Ba2YBiO2Te3 (Cm)

This crystal was derived from Ba2Bi2O2Te3 (C2/m; itself a constructed crystal) by replacing 50% of the Bi by Sc in an ordered pattern, then replacing Sc by Y.

How was it computed?
VASP relaxed the cell in r2SCAN, with PBE PAW potentials (O, Y_sv, Te, Ba_sv_GW, Bi_d), a 520 eV cutoff, Gaussian smearing of 0.02 eV. That geometry also served for the hybrid HSE06 (VASP). A copy was also relaxed with PBEsol (VASP).

Computing times, on virtual CPUs of a shared Intel Xeon server
Method | k-points | One run
r2SCAN (VASP) | 7×7×7 | 3.6 min on 16 CPUs
PBEsol (VASP) | 7×7×7 | 3.8 min on 8 CPUs
HSE06 (VASP) | 4×4×4 | 28 min on 16 CPUs
One run is the wall time to compute the 9-atom cell from scratch, at fixed geometry with those k-points, plus any analysis of its bands, orbitals and charges, which differs between methods.

Spin-orbit coupling is left out of the properties listed below, though the crystal holds Bi and Te.

Where are the atoms?
The crystal is monoclinic (Cm). Its primitive cell in JSON:
{"lattice_angstrom": [[0.0, -4.3865, 0.0], [-7.2964, 2.1933, -0.09], [-1.9697, 2.1933, -8.48]], "species": ["O", "O", "Te", "Te", "Te", "Ba", "Ba", "Y", "Bi"], "fractional": [[0.6848, 0.0255, 0.344], [0.3086, 0.9725, 0.6447], [0.0069, 0.0175, 0.9963], [0.6434, 0.5263, 0.7604], [0.3624, 0.4652, 0.2595], [0.8828, 0.1788, 0.5868], [0.1084, 0.8129, 0.4038], [0.6858, 0.2318, 0.1399], [0.3169, 0.7695, 0.8644]]}

What does the calculation predict?
Band gap (eV): r2SCAN gives 2.31, HSE06 gives 2.60, PBEsol gives 1.84
Formation energy (eV/atom): r2SCAN gives −2.057, PBEsol gives −1.855
Volume per atom (Å³): r2SCAN gives 30.07, PBEsol gives 28.70
Harmonic-mean electron mass (m_e): PBEsol gives 0.655

In r2SCAN the gap is indirect; the valence edge is mainly Te p; the conduction edge is mainly Bi p and Y d.

What is known of its stability?
At 0 K, the machine-learned potential MACE-MPA-0 finds no imaginary vibration in a supercell of 18 atoms.